Relaxed surfaces of SnGe7P16 (Pm)

Miller indices refer to the conventional cell with roughly a = 14.9 Å, b = 3.5 Å, c = 10.5 Å, beta = 90.1°. A slab's termination, or an adsorbate's site, needn't be the most stable one. Unless it was free, the lattice is the bulk crystal's, which may come from another functional.

A (100) slab (7 Ge, 16 P and 1 Sn atoms), relaxed in r2SCAN with the first 10 atoms held:
24
Lattice="3.5254 0 0 0 10.4865 0 0 0 27.4556" pbc="T T F"
P 1.763 3.74 10.691
Sn 1.763 9.718 11.476
P 0 6.496 11.884
P 0 0.826 12.156
P 1.763 7.57 12.853
P 1.763 2.89 14.61
P 0 10.11 15.432
P 0 4.04 15.486
Ge 1.763 1.005 16.035
P 1.763 7.068 16.699
P 1.763 2.504 7.148
P 0 5.8 7.832
P 0 1.404 8.076
Ge 1.763 4.447 8.475
P 1.763 8.783 9.121
Ge 0 7.342 9.601
Ge 0 2.278 10.327
Ge 0 8.513 17.154
Ge 0 3.285 17.773
P 1.763 1.835 18.222
Ge 1.763 6.236 18.879
P 0 9.258 19.447
P 0 4.869 19.502
P 1.763 8.105 20.311

A (100) slab (7 Ge, 16 P and 1 Sn atoms), relaxed in r2SCAN with the first 10 atoms held:
24
Lattice="3.5254 0 0 0 10.4865 0 0 0 27.5124" pbc="T T F"
P 1.763 1.827 10.754
Ge 1.763 6.245 11.417
P 0 4.868 12.025
P 0 9.276 11.974
P 1.763 8.123 12.845
P 1.763 2.692 14.66
P 0 6.002 15.361
P 0 1.592 15.595
Ge 1.763 4.639 15.988
P 1.763 8.993 16.637
P 1.763 2.864 7.147
P 0 4.017 8.01
P 0 10.112 7.955
Ge 1.763 0.992 8.577
P 1.763 7.078 9.231
Ge 0 8.527 9.683
Ge 0 3.272 10.303
Ge 0 7.555 17.12
Ge 0 2.467 17.847
P 1.763 3.934 18.209
Sn 1.763 9.929 18.987
P 0 6.708 19.4
P 0 1.028 19.687
P 1.763 7.781 20.364
